Relaxed structures from a DFT study of an O vacancy in amorphous In-Zn oxide (In:Zn = 2:1)

They can include metastable forms and reference structures, such as a clean host or a free molecule. Learned potentials proposed many of the starting structures, and made any amorphous part.

A periodic cell (In48O95Zn24, charge +2), relaxed in r2SCAN:
167
Lattice="13.0123 0 0 0 13.0123 0 0 0 13.0123" pbc="T T T"
Zn 5.812 5.435 0.462
O 3.718 1.312 0.562
O 10.87 6.487 0.626
In 2.779 12.315 0.613
In 9.481 2.857 0.773
O 2.764 7.87 0.832
In 4.216 9.349 0.84
O 7.362 6.501 0.934
O 0.997 5.481 1.017
O 7.748 11.079 0.992
Zn 9.721 10.963 1.177
O 0.077 12.177 1.301
Zn 1.247 9.181 1.39
Zn 7.271 12.99 1.381
O 4.13 5.585 1.532
In 7.5 8.857 1.548
In 12.058 1.039 1.578
O 0.911 2.257 1.585
O 2.688 10.503 1.789
O 11.261 2.991 1.855
O 8.377 1.433 1.963
O 10.91 9.787 2.248
O 10.413 12.616 2.221
In 0.015 4.113 2.297
O 8.666 4.027 2.415
In 11.252 7.519 2.354
In 2.312 6.683 2.549
O 0.429 7.825 2.545
O 5.468 9.19 2.526
In 4.448 1.305 2.62
O 5.619 3.021 2.561
O 5.787 12.762 2.603
O 2.705 0.047 2.676
O 9.036 7.846 2.755
In 8.131 5.97 2.888
In 12.084 11.455 3.004
Zn 7.399 2.672 3.188
Zn 5.986 11.005 3.223
O 11.532 5.413 3.349
In 4.678 4.68 3.375
Zn 10.359 3.855 3.457
Zn 9.396 0.557 3.602
O 7.747 10.173 3.621
O 12.549 0.599 3.693
O 6.251 6.121 3.691
In 2.665 11.341 3.843
In 1.525 1.409 3.859
O 2.648 5.209 3.937
O 0.783 10.453 3.937
O 0.384 3.207 4.145
In 9.775 9.47 4.074
O 3.51 2.226 4.288
O 2.786 7.914 4.305
Zn 4.634 8.717 4.251
O 11.322 8.031 4.465
O 10.025 2.266 4.598
In 0.541 8.262 4.601
O 4.461 10.729 4.708
O 8.869 5.58 4.904
O 11.234 11.009 4.863
Zn 11.9 1.91 5.091
O 7.106 2.437 5.159
Zn 1.148 4.54 5.217
O 8.56 12.606 5.152
Zn 7.521 10.77 5.418
O 1.715 12.821 5.389
O 4.954 4.729 5.543
In 11.052 6.175 5.462
In 4.99 2.523 5.736
O 0.235 6.354 5.657
In 6.763 6.099 5.751
In 3.451 6.35 5.79
O 5.203 7.665 5.837
In 0.147 11.363 5.846
In 8.856 3.597 6.015
O 9.111 9.817 6.026
O 10.796 4.323 6.401
O 0.604 9.304 6.372
O 5.34 0.403 6.489
Zn 4.832 11.527 6.533
In 10.109 11.748 6.51
In 7.442 0.654 6.608
O 12.994 2.321 6.645
O 2.261 4.874 6.731
O 11.922 12.785 6.92
O 6.595 10.591 7.088
O 7.533 4.814 7.215
In 1.12 0.704 7.366
O 10.869 7.356 7.39
Zn 1.015 6.365 7.493
O 7.503 7.502 7.465
Zn 12.148 8.852 7.532
O 2.735 7.463 7.561
In 5.659 8.723 7.611
O 8.374 2.245 7.681
In 9.282 8.672 7.695
O 5.059 2.88 7.795
O 4.071 10.223 7.832
O 1.097 11.454 7.828
O 2.721 1.805 7.948
In 11.954 3.562 7.883
Zn 3.152 3.673 7.894
In 2.08 9.53 7.885
O 8.776 12.565 7.948
O 11.008 10.327 7.998
Zn 6.826 3.33 8.29
In 4.465 0.986 8.744
O 0.069 5.105 8.693
O 0.309 7.932 8.839
In 12.14 11.854 8.917
In 7.906 5.994 8.99
Zn 9.432 1.32 9.051
In 7.492 11.236 9.061
O 6.249 12.931 9.136
O 5.236 7.511 9.251
O 0.319 0.637 9.372
O 9.88 5.502 9.382
O 8.591 9.456 9.429
O 10.922 2.801 9.521
O 3.169 4.86 9.477
In 11.579 6.684 9.451
In 3.245 7.022 9.607
O 3.366 12.501 9.729
O 6.759 4.4 9.898
O 10.736 0.068 10.033
O 2.582 9.133 10.007
In 4.027 10.661 10.143
O 5.985 10.079 10.337
Zn 1.627 12.636 10.366
In 1.156 4.652 10.521
O 0.248 11.009 10.527
O 4.986 2.059 10.599
Zn 6.689 0.904 10.692
O 11.35 8.382 10.713
In 12.085 1.577 10.78
In 4.758 4.185 10.796
Zn 10.491 4.283 10.756
In 0.532 8.771 10.815
O 8.446 1.709 10.876
O 7.908 6.924 10.884
O 1.716 6.687 11.131
In 6.14 7.924 11.101
O 8.214 11.516 11.103
O 12.145 5.362 11.151
In 9.696 9.605 11.207
O 0.518 2.867 11.399
Zn 7.668 3.528 11.39
O 4.783 6.272 11.728
In 9.512 12.988 11.744
O 2.879 4.017 12.025
O 1.434 0.13 12.244
O 9.248 4.31 12.273
In 6.446 11.122 12.255
O 10.598 11.22 12.397
O 4.166 11.053 12.456
In 12.693 11.336 12.5
O 6.455 0.264 12.581
Zn 5.276 1.897 12.633
O 6.07 3.699 12.556
In 9.036 6.597 12.631
O 10.864 1.354 12.674
In 1.956 2.263 12.789
In 2.918 5.991 12.799
O 0.351 9.399 12.779
Zn 12.513 5.977 12.883
O 8.939 8.714 12.915
O 6.051 9.017 12.883

A periodic cell (In48O95Zn24, charge +2), relaxed in HSE06:
167
Lattice="13.0123 0 0 0 13.0123 0 0 0 13.0123" pbc="T T T"
Zn 5.812 5.436 0.452
O 3.715 1.326 0.58
O 10.856 6.521 0.626
In 2.83 12.319 0.602
In 9.481 2.857 0.778
O 2.78 7.863 0.846
In 4.223 9.348 0.849
O 7.368 6.498 0.946
O 0.986 5.483 1.037
O 7.736 11.07 0.994
Zn 9.718 10.993 1.189
O 0.02 12.167 1.288
Zn 1.26 9.171 1.373
Zn 7.244 13.002 1.373
O 0.882 2.262 1.55
O 4.131 5.588 1.536
In 7.501 8.857 1.532
In 12.054 1.037 1.568
O 11.253 2.984 1.849
O 2.693 10.511 1.775
O 8.368 1.444 1.952
O 10.409 12.63 2.233
In 0.008 4.095 2.291
O 10.898 9.798 2.263
O 8.663 4.046 2.403
In 11.247 7.525 2.362
In 2.302 6.679 2.549
O 5.476 9.186 2.522
In 4.436 1.303 2.63
O 5.592 3.021 2.602
O 0.43 7.834 2.553
O 5.766 12.764 2.598
O 2.692 0.046 2.67
O 9.026 7.858 2.752
In 8.136 5.983 2.897
In 12.072 11.468 3.017
Zn 7.393 2.694 3.174
Zn 5.996 11.004 3.217
O 11.543 5.412 3.342
Zn 10.35 3.871 3.444
In 4.691 4.706 3.374
Zn 9.399 0.576 3.612
O 7.749 10.183 3.646
O 12.554 0.609 3.676
O 6.27 6.114 3.707
In 2.653 11.343 3.825
In 1.527 1.391 3.872
O 2.67 5.218 3.93
O 0.78 10.466 3.941
O 0.414 3.201 4.131
In 9.772 9.475 4.077
O 3.51 2.172 4.314
O 2.783 7.899 4.307
Zn 4.623 8.724 4.257
O 11.313 8.023 4.457
O 10.033 2.291 4.603
In 0.537 8.264 4.6
O 4.438 10.73 4.694
O 8.876 5.577 4.902
O 11.24 11.012 4.871
Zn 11.911 1.919 5.079
O 7.119 2.449 5.155
Zn 1.167 4.553 5.195
O 8.584 12.611 5.169
Zn 7.552 10.773 5.446
O 1.694 12.821 5.396
O 4.954 4.726 5.537
In 11.053 6.177 5.461
O 0.229 6.356 5.647
In 5.012 2.509 5.715
In 6.756 6.084 5.758
In 3.454 6.345 5.79
O 5.205 7.652 5.849
In 0.149 11.357 5.853
In 8.862 3.605 6.017
O 9.139 9.805 6.037
O 10.787 4.345 6.423
O 0.606 9.297 6.367
O 5.381 0.389 6.464
Zn 4.85 11.517 6.523
In 10.122 11.742 6.527
In 7.46 0.661 6.597
O 12.978 2.316 6.657
O 2.27 4.874 6.723
O 11.933 12.772 6.923
O 6.6 10.561 7.103
O 7.543 4.823 7.213
In 1.113 0.705 7.367
O 10.861 7.364 7.398
Zn 1.01 6.352 7.483
O 7.5 7.496 7.503
Zn 12.147 8.853 7.536
O 2.725 7.458 7.56
In 5.658 8.709 7.617
O 8.37 2.248 7.666
In 9.274 8.668 7.704
O 5.052 2.853 7.765
O 4.073 10.208 7.821
O 1.099 11.437 7.824
In 11.959 3.576 7.877
Zn 3.15 3.661 7.894
In 2.089 9.528 7.868
O 8.766 12.56 7.942
O 2.716 1.785 7.962
O 11.026 10.34 8.002
Zn 6.808 3.338 8.269
O 0.072 5.099 8.703
In 4.456 0.983 8.759
O 0.303 7.925 8.848
In 12.156 11.854 8.915
Zn 9.425 1.332 9.047
In 7.915 5.981 9.003
In 7.49 11.24 9.064
O 6.224 12.912 9.139
O 5.197 7.547 9.275
O 0.326 0.623 9.372
O 9.883 5.54 9.419
O 8.621 9.487 9.429
O 10.935 2.817 9.514
O 3.175 4.856 9.483
In 11.59 6.692 9.463
In 3.224 7.019 9.595
O 3.371 12.484 9.741
O 6.751 4.398 9.885
O 10.75 0.081 10.016
O 2.571 9.147 9.986
In 4.039 10.649 10.116
O 5.987 10.08 10.348
Zn 1.632 12.638 10.389
In 1.162 4.655 10.53
O 0.232 11.021 10.546
O 4.991 2.069 10.587
Zn 6.687 0.871 10.697
O 11.359 8.396 10.707
In 12.089 1.585 10.755
In 4.755 4.188 10.803
Zn 10.508 4.295 10.765
In 0.531 8.797 10.792
O 8.438 1.696 10.864
O 7.881 6.909 10.894
O 1.741 6.679 11.132
In 6.127 7.916 11.109
O 8.199 11.545 11.101
O 12.166 5.373 11.161
In 9.702 9.596 11.21
O 0.539 2.851 11.361
Zn 7.661 3.52 11.378
O 4.789 6.258 11.742
In 9.532 12.989 11.711
O 2.87 4.018 12.036
O 1.474 0.128 12.268
O 9.245 4.293 12.275
In 6.449 11.113 12.255
O 10.583 11.213 12.388
O 6.065 3.695 12.546
O 4.186 11.041 12.468
In 12.672 11.303 12.512
O 6.425 0.252 12.58
Zn 5.258 1.895 12.618
In 9.017 6.594 12.637
O 10.866 1.349 12.656
In 1.949 2.257 12.784
In 2.926 5.987 12.804
O 0.359 9.382 12.761
Zn 12.504 6.003 12.895
O 8.92 8.702 12.892
O 6.044 9.006 12.881

A periodic cell (In48O95Zn24, charge +2), relaxed in r2SCAN:
167
Lattice="13.0123 0 0 0 13.0123 0 0 0 13.0123" pbc="T T T"
Zn 5.827 5.445 0.452
O 3.719 1.313 0.558
O 10.888 6.481 0.598
In 2.769 12.326 0.611
In 9.501 2.865 0.786
O 2.771 7.879 0.812
In 4.217 9.366 0.817
O 7.394 6.482 0.941
O 1.012 5.487 0.996
O 7.741 11.07 0.989
Zn 9.716 10.93 1.145
O 0.095 12.165 1.278
Zn 1.252 9.181 1.367
Zn 7.273 12.985 1.379
O 0.896 2.242 1.529
O 4.144 5.596 1.522
In 7.497 8.829 1.546
In 12.076 1.021 1.573
O 2.693 10.515 1.773
O 11.276 2.959 1.865
O 8.388 1.424 1.956
O 10.918 9.762 2.212
O 10.423 12.597 2.185
In 0.034 4.103 2.266
In 11.272 7.49 2.341
O 8.731 3.99 2.475
In 2.335 6.695 2.537
O 0.443 7.824 2.527
O 5.457 9.193 2.511
In 4.435 1.308 2.627
O 5.623 3.017 2.563
O 5.792 12.775 2.612
O 2.682 0.067 2.677
O 9.062 7.823 2.737
In 8.19 5.937 2.896
In 12.084 11.422 2.963
Zn 7.407 2.664 3.178
Zn 5.998 11.005 3.188
O 11.526 5.381 3.34
In 4.72 4.703 3.363
Zn 10.454 3.738 3.527
Zn 9.398 0.526 3.565
O 7.742 10.125 3.596
O 12.556 0.547 3.702
O 6.302 6.115 3.68
In 2.668 11.351 3.831
In 1.506 1.425 3.896
O 2.71 5.247 3.94
O 0.786 10.458 3.917
In 9.783 9.443 4.045
O 0.47 3.242 4.087
Zn 4.63 8.743 4.241
O 3.523 2.201 4.319
O 2.786 7.947 4.29
O 11.342 8.019 4.446
In 0.555 8.272 4.586
O 10.044 2.172 4.662
O 4.47 10.751 4.694
O 11.215 10.984 4.825
O 8.886 5.596 4.934
O 8.533 12.553 5.092
O 7.118 2.441 5.15
Zn 1.188 4.541 5.195
Zn 11.794 1.486 5.319
In 11.079 6.159 5.441
Zn 7.492 10.7 5.393
O 1.729 12.814 5.392
O 4.982 4.741 5.542
O 0.259 6.359 5.632
In 5.005 2.544 5.74
In 6.783 6.102 5.748
In 3.467 6.367 5.772
O 5.214 7.675 5.811
In 0.113 11.385 5.8
In 8.88 3.611 6.023
O 9.101 9.77 5.999
O 10.821 4.321 6.407
O 0.603 9.33 6.354
O 5.365 0.413 6.536
In 7.47 0.669 6.518
Zn 4.848 11.538 6.522
In 10.055 11.707 6.47
O 0.055 2.272 6.599
O 2.281 4.891 6.72
O 11.814 12.877 6.759
O 6.59 10.565 7.073
O 7.548 4.814 7.222
In 1.221 0.691 7.371
O 10.887 7.359 7.373
Zn 1.025 6.378 7.467
O 2.74 7.492 7.534
O 7.484 7.494 7.465
Zn 12.146 8.866 7.512
In 5.632 8.714 7.603
O 8.376 2.236 7.659
In 9.271 8.631 7.671
O 5.081 2.89 7.799
In 12.033 3.527 7.831
O 4.059 10.236 7.803
O 1.02 11.497 7.777
Zn 3.191 3.71 7.887
In 2.068 9.563 7.865
O 11.029 10.374 7.938
O 8.725 12.559 7.911
O 2.747 1.85 7.985
Zn 6.849 3.327 8.292
In 4.482 0.99 8.748
O 0.084 5.106 8.663
O 0.316 7.943 8.812
In 12.11 11.903 8.871
Zn 9.428 1.332 9.025
In 7.889 5.997 9.001
In 7.487 11.216 9.044
O 5.228 7.485 9.234
O 0.286 0.653 9.326
O 6.126 12.786 9.277
O 9.867 5.547 9.406
In 11.595 6.681 9.429
O 8.627 9.463 9.396
O 10.936 2.823 9.471
O 3.185 4.883 9.472
In 3.227 7.048 9.579
O 3.277 12.49 9.603
O 6.767 4.392 9.904
O 10.711 0.088 9.998
O 2.581 9.176 9.974
In 4.053 10.715 10.108
O 5.981 10.035 10.326
Zn 1.586 12.637 10.352
In 1.173 4.657 10.495
O 0.212 11.031 10.486
O 4.992 2.057 10.602
Zn 6.685 0.889 10.698
Zn 10.496 4.288 10.727
O 11.362 8.388 10.689
In 12.069 1.6 10.758
O 8.436 1.7 10.843
In 4.766 4.188 10.795
In 0.535 8.793 10.784
O 7.895 6.939 10.887
O 12.162 5.358 11.124
O 1.723 6.701 11.113
In 6.117 7.921 11.094
O 8.22 11.499 11.09
In 9.701 9.599 11.192
O 0.543 2.857 11.343
Zn 7.677 3.515 11.395
O 4.802 6.264 11.739
In 9.507 12.988 11.729
O 2.884 4.024 12.011
O 1.438 0.129 12.22
In 6.453 11.115 12.241
O 9.264 4.298 12.265
O 4.174 11.074 12.428
O 10.6 11.223 12.373
In 12.691 11.345 12.472
O 6.468 0.262 12.589
O 10.869 1.354 12.649
Zn 5.289 1.898 12.644
O 6.081 3.696 12.559
In 9.046 6.599 12.615
O 0.379 9.421 12.746
In 1.963 2.262 12.757
In 2.925 5.997 12.786
Zn 12.533 5.979 12.854
O 8.952 8.718 12.912
O 6.055 9.012 12.881

A periodic cell (In48O95Zn24, charge +2), relaxed in HSE06:
167
Lattice="13.0123 0 0 0 13.0123 0 0 0 13.0123" pbc="T T T"
Zn 5.827 5.442 0.444
O 3.714 1.326 0.572
O 10.876 6.517 0.6
In 2.818 12.327 0.597
In 9.497 2.863 0.79
O 2.786 7.869 0.829
In 4.223 9.359 0.829
O 1 5.489 1.019
O 7.398 6.476 0.95
O 7.731 11.064 0.989
Zn 9.715 10.964 1.158
Zn 1.262 9.172 1.349
O 0.037 12.156 1.267
Zn 7.243 12.998 1.365
O 0.858 2.25 1.482
O 4.145 5.596 1.524
In 7.5 8.834 1.535
In 12.069 1.019 1.564
O 2.696 10.521 1.76
O 8.374 1.434 1.945
O 11.263 2.951 1.859
O 10.902 9.775 2.23
O 10.416 12.612 2.201
In 0.024 4.084 2.26
In 11.265 7.497 2.349
O 8.722 4.007 2.462
In 2.32 6.691 2.539
O 0.44 7.834 2.535
O 5.467 9.188 2.507
In 4.423 1.306 2.634
O 5.597 3.016 2.607
O 5.762 12.77 2.591
O 2.669 0.066 2.668
O 9.05 7.832 2.735
In 8.191 5.948 2.904
In 12.071 11.436 2.977
Zn 7.4 2.683 3.171
Zn 6.004 11.003 3.183
O 11.533 5.377 3.337
In 4.73 4.726 3.362
Zn 10.437 3.75 3.513
Zn 9.39 0.543 3.578
O 7.745 10.136 3.615
O 12.559 0.557 3.688
O 6.316 6.109 3.696
In 2.655 11.354 3.81
In 1.508 1.407 3.907
O 2.732 5.261 3.937
O 0.782 10.471 3.924
In 9.779 9.446 4.049
O 0.517 3.236 4.062
Zn 4.618 8.744 4.245
O 3.526 2.151 4.34
O 2.779 7.933 4.292
O 11.331 8.009 4.44
In 0.551 8.273 4.586
O 10.049 2.193 4.669
O 4.445 10.749 4.678
O 11.221 10.983 4.833
O 8.887 5.587 4.93
O 8.547 12.563 5.12
O 7.132 2.445 5.153
Zn 1.204 4.551 5.175
Zn 11.797 1.481 5.318
In 11.076 6.158 5.439
Zn 7.525 10.716 5.417
O 1.707 12.818 5.397
O 4.984 4.736 5.535
O 0.249 6.361 5.625
In 5.028 2.527 5.714
In 6.776 6.085 5.755
In 3.469 6.361 5.774
O 5.213 7.66 5.824
In 0.117 11.377 5.809
In 8.882 3.607 6.028
O 9.125 9.763 6.011
O 10.805 4.343 6.43
O 0.604 9.322 6.351
O 5.39 0.397 6.496
In 7.475 0.664 6.541
Zn 4.857 11.526 6.51
In 10.073 11.705 6.483
O 0.034 2.281 6.617
O 2.29 4.888 6.713
O 11.832 12.872 6.75
O 6.593 10.54 7.086
O 7.56 4.82 7.221
In 1.206 0.7 7.366
O 10.869 7.368 7.383
Zn 1.02 6.363 7.458
O 2.729 7.483 7.535
O 7.476 7.483 7.503
Zn 12.14 8.864 7.514
In 5.629 8.705 7.605
O 8.37 2.238 7.654
In 9.252 8.625 7.677
O 5.072 2.863 7.764
In 12.026 3.547 7.832
In 2.075 9.558 7.847
O 4.058 10.223 7.795
O 1.033 11.489 7.774
Zn 3.186 3.691 7.887
O 11.06 10.395 7.936
O 8.737 12.549 7.906
O 2.742 1.823 8.001
Zn 6.826 3.336 8.272
O 0.087 5.102 8.675
In 4.479 0.986 8.755
O 0.305 7.936 8.822
In 12.133 11.902 8.873
Zn 9.425 1.346 9.028
In 7.908 5.979 9.011
In 7.491 11.228 9.047
O 6.172 12.84 9.207
O 0.301 0.636 9.327
O 5.184 7.545 9.265
O 9.877 5.57 9.439
In 11.602 6.689 9.442
O 8.657 9.498 9.392
O 10.953 2.834 9.474
O 3.192 4.875 9.476
In 3.207 7.041 9.57
O 3.321 12.477 9.655
O 6.761 4.393 9.892
O 10.734 0.099 9.982
O 2.56 9.181 9.955
In 4.05 10.678 10.103
O 5.985 10.059 10.337
Zn 1.607 12.641 10.363
In 1.18 4.66 10.503
O 0.206 11.041 10.504
O 4.999 2.068 10.587
Zn 6.69 0.863 10.7
In 12.081 1.603 10.738
Zn 10.518 4.297 10.744
O 11.364 8.4 10.683
O 8.438 1.691 10.845
In 4.764 4.19 10.801
In 0.525 8.819 10.763
O 7.878 6.926 10.89
O 12.184 5.367 11.136
O 1.749 6.69 11.116
In 6.113 7.915 11.101
O 8.209 11.53 11.089
In 9.704 9.593 11.195
O 0.568 2.841 11.303
Zn 7.671 3.51 11.385
O 4.808 6.253 11.746
In 9.534 12.988 11.696
O 2.879 4.022 12.021
O 1.476 0.121 12.238
In 6.457 11.106 12.243
O 9.262 4.283 12.271
O 4.186 11.052 12.443
O 10.589 11.215 12.365
O 6.075 3.69 12.549
In 12.677 11.319 12.48
O 6.432 0.247 12.578
O 10.877 1.347 12.631
Zn 5.266 1.892 12.621
In 9.028 6.6 12.624
In 1.955 2.254 12.749
O 0.383 9.407 12.729
In 2.935 5.991 12.792
Zn 12.525 6.004 12.868
O 8.927 8.709 12.887
O 6.048 9.002 12.878

A periodic cell (In48O95Zn24, charge +2), relaxed in r2SCAN:
167
Lattice="13.0123 0 0 0 13.0123 0 0 0 13.0123" pbc="T T T"
O 10.93 6.79 0.459
O 3.713 1.384 0.564
In 2.816 12.384 0.649
In 9.243 2.781 0.798
In 4.249 9.399 0.843
O 2.762 7.961 0.919
O 7.782 11.136 0.874
Zn 5.818 4.984 0.958
O 7.276 6.32 1.064
Zn 9.7 11.054 1.159
Zn 7.294 0.037 1.309
O 1.238 5.496 1.295
Zn 1.236 9.222 1.343
O 0.323 12.077 1.321
In 12.196 0.99 1.527
O 0.957 2.233 1.498
O 11.219 2.885 1.593
In 7.507 8.936 1.564
O 4.101 5.588 1.699
O 2.724 10.554 1.767
In 0.016 4.083 2.097
O 10.925 9.761 2.077
O 10.51 12.643 2.108
O 8.262 1.407 2.219
O 5.666 3.165 2.326
O 5.659 12.638 2.347
In 11.354 7.213 2.411
In 4.583 1.349 2.541
O 8.7 4.048 2.453
O 5.47 9.12 2.549
O 0.411 7.922 2.574
O 2.785 0.154 2.71
In 2.295 6.7 2.681
O 8.958 7.811 2.753
In 12.133 11.403 2.908
In 8.031 5.951 3.064
Zn 5.935 11 3.212
Zn 7.344 2.78 3.281
Zn 10.461 3.695 3.343
O 11.581 5.292 3.286
In 4.457 4.437 3.515
O 7.767 10.252 3.509
Zn 9.458 0.566 3.56
O 12.638 0.541 3.686
In 1.56 1.514 3.8
In 2.72 11.414 3.804
In 9.786 9.458 3.937
O 0.464 3.278 4.006
O 6.197 5.57 4.01
O 0.838 10.544 3.963
O 3.7 2.428 4.193
O 2.682 5.293 4.201
Zn 4.554 8.676 4.25
O 2.681 7.989 4.383
O 11.279 8.009 4.401
O 10.189 2.229 4.573
In 0.492 8.398 4.62
O 4.452 10.658 4.654
O 11.235 10.995 4.759
O 8.99 5.594 4.948
O 8.601 12.624 5.08
O 7.062 2.635 5.173
Zn 0.971 4.602 5.215
Zn 11.901 1.569 5.312
Zn 7.524 10.89 5.333
O 1.846 12.963 5.363
In 11.035 6.202 5.477
O 0.164 6.501 5.685
In 0.142 11.566 5.738
O 5.078 7.554 5.825
O 5.509 0.182 5.895
In 3.246 6.407 5.943
O 9.105 9.839 5.889
In 4.924 2.292 5.96
In 9.027 3.668 5.95
In 6.489 5.797 6.043
O 4.652 4.59 6.304
O 0.493 9.452 6.399
In 10.064 11.76 6.445
In 7.488 0.827 6.461
O 10.985 4.383 6.454
Zn 4.847 11.518 6.456
O 0.229 2.3 6.634
O 11.802 12.954 6.705
O 1.849 4.944 6.884
O 6.603 10.533 7.03
In 1.581 0.812 7.341
O 8.888 2.172 7.343
O 7.705 4.742 7.363
O 7.347 7.404 7.393
O 10.744 7.433 7.391
O 3.315 1.995 7.547
In 9.044 8.614 7.463
In 5.574 8.726 7.525
Zn 11.997 8.989 7.502
Zn 0.814 6.505 7.61
Zn 3.247 3.956 7.722
O 2.595 7.547 7.652
O 1.117 11.636 7.693
O 6.036 2.013 7.756
In 2.037 9.648 7.83
O 4.041 10.258 7.753
In 12.203 3.58 7.852
O 8.638 12.563 7.871
O 10.998 10.526 7.984
Zn 7.287 3.211 8.506
Zn 9.611 1.23 8.803
O 0.077 8.017 8.845
In 12.252 12.008 8.769
O 12.855 5.239 9.015
In 7.426 11.279 9.006
In 4.708 1.064 9.055
In 7.732 6.106 9.072
O 0.531 0.778 9.243
O 5.225 7.565 9.193
O 8.463 9.41 9.222
O 11.091 2.804 9.435
O 3.107 4.96 9.4
In 11.342 6.783 9.404
O 3.333 12.529 9.369
O 9.721 5.562 9.579
In 3.231 7.141 9.699
O 6.274 12.863 9.787
O 10.801 0.122 9.88
O 6.479 4.612 9.87
O 2.514 9.254 9.957
O 8.258 2.464 10.072
In 4.023 10.756 10.108
O 5.951 10.079 10.326
Zn 1.72 12.663 10.325
Zn 9.82 3.841 10.418
In 1.269 4.755 10.541
O 0.3 11.086 10.454
In 12.261 1.615 10.68
O 4.355 2.273 10.671
In 4.605 4.374 10.841
In 0.502 8.804 10.788
O 11.215 8.339 10.864
Zn 7.389 0.955 11.005
O 7.843 7.076 10.964
O 8.336 11.456 11.032
O 1.557 6.794 11.127
In 6.004 7.971 11.127
In 9.388 9.519 11.051
O 0.47 3.075 11.428
Zn 7.433 3.823 11.412
O 4.426 6.545 11.552
In 9.912 12.71 11.751
O 2.797 4.2 12.063
O 1.61 0.188 12.153
In 6.429 11.227 12.152
O 9.126 4.337 12.264
O 11.797 0.546 12.431
O 8.876 1.302 12.413
Zn 5.166 1.813 12.386
O 10.713 10.862 12.373
O 4.123 11.083 12.366
In 12.777 11.563 12.424
O 5.881 3.705 12.515
O 6.352 0.298 12.571
In 2.013 2.325 12.697
In 8.942 6.491 12.741
O 0.122 9.408 12.783
In 2.818 6.1 12.941
O 9.011 8.679 12.935
O 6.093 9.104 12.896
Zn 11.226 8.694 13.004

A periodic cell (In48O95Zn24, charge +2), relaxed in HSE06:
167
Lattice="13.0123 0 0 0 13.0123 0 0 0 13.0123" pbc="T T T"
Zn 11.173 8.743 0.059
O 10.893 6.827 0.504
O 3.714 1.39 0.559
In 2.878 12.387 0.625
In 9.249 2.779 0.793
In 4.252 9.397 0.846
O 2.781 7.952 0.922
O 7.759 11.136 0.87
Zn 5.809 4.949 0.965
O 7.275 6.266 1.066
Zn 9.682 11.102 1.171
Zn 7.265 0.055 1.294
O 1.235 5.505 1.313
Zn 1.249 9.212 1.315
O 0.267 12.068 1.33
In 12.187 0.981 1.513
O 0.942 2.221 1.456
O 11.221 2.872 1.58
In 7.487 8.978 1.57
O 4.094 5.578 1.716
O 2.722 10.571 1.738
In 0.05 4.045 2.094
O 10.891 9.788 2.078
O 10.5 12.665 2.119
O 8.252 1.415 2.205
O 5.656 3.174 2.33
O 5.631 12.665 2.335
O 8.703 4.052 2.436
In 11.473 7.135 2.409
In 4.568 1.369 2.536
O 5.458 9.148 2.549
O 0.45 7.926 2.587
O 2.779 0.158 2.7
In 2.324 6.692 2.684
O 8.834 7.848 2.775
In 12.104 11.415 2.923
In 8.023 5.951 3.064
Zn 5.927 11.03 3.213
Zn 7.344 2.793 3.275
Zn 10.455 3.709 3.325
O 11.655 5.246 3.272
In 4.471 4.438 3.536
O 7.759 10.307 3.518
Zn 9.445 0.593 3.564
O 12.627 0.553 3.674
In 1.55 1.48 3.799
In 2.7 11.413 3.769
In 9.772 9.423 3.916
O 0.546 3.267 3.988
O 6.217 5.549 4.045
O 0.835 10.552 3.967
O 3.735 2.423 4.203
O 2.712 5.311 4.212
O 11.275 7.971 4.345
Zn 4.545 8.695 4.261
O 2.683 7.982 4.385
O 10.19 2.254 4.579
In 0.506 8.4 4.624
O 4.42 10.678 4.639
O 11.249 10.964 4.766
O 9.061 5.554 4.891
O 8.63 12.636 5.101
O 7.064 2.619 5.171
Zn 0.993 4.607 5.206
Zn 11.891 1.556 5.318
Zn 7.557 10.897 5.351
O 1.821 12.972 5.363
In 11.037 6.21 5.493
O 0.155 6.514 5.685
In 0.15 11.548 5.746
O 5.069 7.556 5.845
O 5.541 0.165 5.918
In 9.033 3.672 5.948
O 9.127 9.812 5.879
In 4.933 2.259 5.96
In 3.238 6.418 5.957
In 6.442 5.783 6.075
O 4.64 4.595 6.319
O 0.506 9.444 6.401
Zn 4.857 11.496 6.446
In 10.083 11.748 6.438
In 7.502 0.829 6.465
O 10.972 4.409 6.485
O 0.194 2.319 6.661
O 11.819 12.942 6.687
O 1.854 4.957 6.879
O 6.614 10.501 7.042
In 1.551 0.834 7.324
O 8.877 2.181 7.341
O 7.707 4.751 7.343
O 7.325 7.39 7.434
O 10.719 7.452 7.392
O 3.304 1.975 7.542
In 9.006 8.609 7.458
In 5.562 8.721 7.541
Zn 11.992 8.993 7.498
Zn 0.809 6.506 7.615
Zn 3.241 3.947 7.719
O 2.584 7.549 7.666
O 1.127 11.633 7.69
O 6.017 2.017 7.754
In 2.04 9.649 7.838
O 4.038 10.246 7.751
In 12.18 3.604 7.87
O 8.652 12.554 7.855
O 11.029 10.55 7.969
Zn 7.277 3.21 8.497
Zn 9.612 1.239 8.796
In 12.268 12.008 8.768
O 0.057 8.02 8.856
O 12.849 5.248 9.027
In 7.446 11.284 9.004
In 4.71 1.049 9.054
In 7.752 6.082 9.079
O 0.543 0.758 9.238
O 5.176 7.628 9.229
O 8.501 9.432 9.22
O 3.097 4.96 9.406
In 11.332 6.798 9.401
O 3.373 12.502 9.429
O 11.103 2.808 9.451
O 9.732 5.565 9.575
In 3.21 7.143 9.715
O 6.308 12.878 9.745
O 10.815 0.128 9.863
O 6.463 4.62 9.851
O 2.493 9.261 9.961
O 8.257 2.484 10.074
In 4.037 10.716 10.112
O 5.97 10.088 10.343
Zn 1.726 12.641 10.323
Zn 9.825 3.845 10.432
In 1.272 4.761 10.543
O 0.281 11.088 10.466
O 4.361 2.277 10.646
In 12.278 1.608 10.661
In 4.595 4.37 10.835
In 0.47 8.805 10.793
O 11.206 8.337 10.863
Zn 7.406 0.949 10.991
O 7.812 7.03 10.972
O 8.352 11.468 11.029
O 1.552 6.79 11.132
In 6.001 7.952 11.143
In 9.407 9.536 11.051
O 0.506 3.053 11.379
Zn 7.425 3.849 11.403
O 4.413 6.533 11.554
In 9.933 12.722 11.726
O 2.789 4.194 12.068
In 6.443 11.222 12.146
O 1.636 0.163 12.165
O 9.12 4.344 12.27
O 11.815 0.545 12.405
O 8.898 1.297 12.409
Zn 5.158 1.813 12.366
O 10.703 10.882 12.382
O 4.152 11.067 12.376
In 12.776 11.56 12.433
O 6.351 0.294 12.541
O 5.869 3.702 12.493
In 2.011 2.308 12.678
In 8.918 6.5 12.763
O 0.107 9.406 12.781
In 2.818 6.086 12.949
O 8.984 8.681 12.908
O 6.084 9.084 12.901
